Relaxed surfaces of TlV4S8 (R3m)

Miller indices refer to the conventional cell with roughly a = 6.7 Å, c = 23.4 Å. A slab's termination, or an adsorbate's site, needn't be the most stable one. Unless it was free, the lattice is the bulk crystal's, which may come from another functional.

A (0001) slab with H added as an adsorbate (1 H, 32 S, 4 Tl and 16 V atoms, net moment 1.2 μB), relaxed in r2SCAN with the first 43 atoms held:
53
Lattice="6.6936 0 0 0 11.5937 0 0 0 30.2012" pbc="T T F"
Tl 3.347 9.667 6.282
S 3.347 1.935 8.343
S 0 7.726 8.342
S 0 1.934 8.523
S 1.678 4.831 8.52
S 5.015 4.831 8.52
S 3.347 7.696 8.48
S 1.646 10.646 8.484
S 5.048 10.646 8.484
V 0 3.865 9.723
V 3.347 9.661 9.723
V 1.827 1.055 9.885
V 4.867 1.055 9.885
V 3.347 3.687 9.885
V 1.52 6.852 9.885
V 5.174 6.852 9.885
V 0 9.484 9.885
S 0 0 11.062
S 3.347 5.797 11.062
S 1.656 2.908 11.281
S 5.037 2.908 11.281
S 0 5.777 11.281
S 1.691 8.705 11.281
S 5.003 8.705 11.281
S 3.347 11.574 11.281
Tl 3.347 1.932 13.851
Tl 0 7.729 13.851
S 0 0 16.161
S 3.347 5.797 16.161
S 1.656 2.908 16.323
S 5.038 2.908 16.323
S 0 5.777 16.323
S 1.691 8.705 16.323
S 5.003 8.705 16.323
S 3.347 11.573 16.323
V 3.347 1.932 17.543
V 0 7.729 17.543
V 0 1.755 17.705
V 1.827 4.919 17.705
V 4.867 4.919 17.705
V 3.347 7.552 17.705
V 1.52 10.716 17.705
V 5.174 10.716 17.705
S 0 3.859 18.89
S 3.347 9.671 18.868
S 1.679 0.965 19.104
S 5.015 0.965 19.104
S 3.347 3.807 19.114
S 1.652 6.779 19.132
S 5.041 6.779 19.132
S 0 9.658 19.11
H 3.347 9.735 20.213
Tl 3.347 5.665 21.265

A (0001) slab with H added as an adsorbate (1 H, 32 S, 4 Tl and 16 V atoms, net moment 1.2 μB), relaxed in r2SCAN with the first 43 atoms held:
53
Lattice="6.6936 0 0 0 11.5937 0 0 0 30.2012" pbc="T T F"
Tl 3.347 9.667 6.282
S 3.347 1.935 8.343
S 0 7.726 8.342
S 0 1.934 8.523
S 1.678 4.831 8.52
S 5.015 4.831 8.52
S 3.347 7.696 8.48
S 1.646 10.646 8.484
S 5.048 10.646 8.484
V 0 3.865 9.723
V 3.347 9.661 9.723
V 1.827 1.055 9.885
V 4.867 1.055 9.885
V 3.347 3.687 9.885
V 1.52 6.852 9.885
V 5.174 6.852 9.885
V 0 9.484 9.885
S 0 0 11.062
S 3.347 5.797 11.062
S 1.656 2.908 11.281
S 5.037 2.908 11.281
S 0 5.777 11.281
S 1.691 8.705 11.281
S 5.003 8.705 11.281
S 3.347 11.574 11.281
Tl 3.347 1.932 13.851
Tl 0 7.729 13.851
S 0 0 16.161
S 3.347 5.797 16.161
S 1.656 2.908 16.323
S 5.038 2.908 16.323
S 0 5.777 16.323
S 1.691 8.705 16.323
S 5.003 8.705 16.323
S 3.347 11.573 16.323
V 3.347 1.932 17.543
V 0 7.729 17.543
V 0 1.755 17.705
V 1.827 4.919 17.705
V 4.867 4.919 17.705
V 3.347 7.552 17.705
V 1.52 10.716 17.705
V 5.174 10.716 17.705
S 0 3.859 18.868
S 3.347 9.674 18.889
S 1.682 0.974 19.108
S 5.012 0.974 19.108
S 3.347 3.847 19.115
S 1.645 6.769 19.132
S 5.048 6.769 19.132
S 0 9.655 19.115
H 6.693 3.844 20.212
Tl 3.345 8.128 21.221

A (0001) slab with OH added as an adsorbate (1 H, 1 O, 32 S, 4 Tl and 16 V atoms, net moment 1.2 μB), relaxed in r2SCAN with the first 43 atoms held:
54
Lattice="6.6936 0 0 0 11.5937 0 0 0 30.2012" pbc="T T F"
Tl 3.347 9.667 6.282
S 3.347 1.935 8.343
S 0 7.726 8.342
S 0 1.934 8.523
S 1.678 4.831 8.52
S 5.015 4.831 8.52
S 3.347 7.696 8.48
S 1.646 10.646 8.484
S 5.048 10.646 8.484
V 0 3.865 9.723
V 3.347 9.661 9.723
V 1.827 1.055 9.885
V 4.867 1.055 9.885
V 3.347 3.687 9.885
V 1.52 6.852 9.885
V 5.174 6.852 9.885
V 0 9.484 9.885
S 0 0 11.062
S 3.347 5.797 11.062
S 1.656 2.908 11.281
S 5.037 2.908 11.281
S 0 5.777 11.281
S 1.691 8.705 11.281
S 5.003 8.705 11.281
S 3.347 11.574 11.281
Tl 3.347 1.932 13.851
Tl 0 7.729 13.851
S 0 0 16.161
S 3.347 5.797 16.161
S 1.656 2.908 16.323
S 5.038 2.908 16.323
S 0 5.777 16.323
S 1.691 8.705 16.323
S 5.003 8.705 16.323
S 3.347 11.573 16.323
V 3.347 1.932 17.543
V 0 7.729 17.543
V 0 1.755 17.705
V 1.827 4.919 17.705
V 4.867 4.919 17.705
V 3.347 7.552 17.705
V 1.52 10.716 17.705
V 5.174 10.716 17.705
S 3.347 9.666 18.808
S 0 3.859 18.89
S 1.69 0.957 19.112
S 5.004 0.957 19.112
S 3.347 3.823 19.119
S 1.651 6.789 19.126
S 5.042 6.789 19.126
S 0 9.662 19.109
O 3.347 9.624 20.463
H 3.347 10.551 20.752
Tl 3.347 5.8 21.275

A (0001) slab (32 S, 4 Tl and 16 V atoms, net moment 0.3 μB), relaxed in r2SCAN with the first 43 atoms held:
52
Lattice="6.6936 0 0 0 11.5937 0 0 0 30.2012" pbc="T T F"
Tl 3.347 9.667 6.282
S 3.347 1.935 8.343
S 0 7.726 8.342
S 0 1.934 8.523
S 1.678 4.831 8.52
S 5.015 4.831 8.52
S 3.347 7.696 8.48
S 1.646 10.646 8.484
S 5.048 10.646 8.484
V 0 3.865 9.723
V 3.347 9.661 9.723
V 1.827 1.055 9.885
V 4.867 1.055 9.885
V 3.347 3.687 9.885
V 1.52 6.852 9.885
V 5.174 6.852 9.885
V 0 9.484 9.885
S 0 0 11.062
S 3.347 5.797 11.062
S 1.656 2.908 11.281
S 5.037 2.908 11.281
S 0 5.777 11.281
S 1.691 8.705 11.281
S 5.003 8.705 11.281
S 3.347 11.574 11.281
Tl 3.347 1.932 13.851
Tl 0 7.729 13.851
S 0 0 16.161
S 3.347 5.797 16.161
S 1.656 2.908 16.323
S 5.038 2.908 16.323
S 0 5.777 16.323
S 1.691 8.705 16.323
S 5.003 8.705 16.323
S 3.347 11.573 16.323
V 3.347 1.932 17.543
V 0 7.729 17.543
V 0 1.755 17.705
V 1.827 4.919 17.705
V 4.867 4.919 17.705
V 3.347 7.552 17.705
V 1.52 10.716 17.705
V 5.174 10.716 17.705
S 0 3.864 18.895
S 3.347 9.662 18.883
S 1.683 0.966 19.095
S 5.01 0.966 19.095
S 3.347 3.827 19.115
S 1.649 6.783 19.116
S 5.045 6.783 19.116
S 0 9.656 19.095
Tl 3.347 5.786 21.28
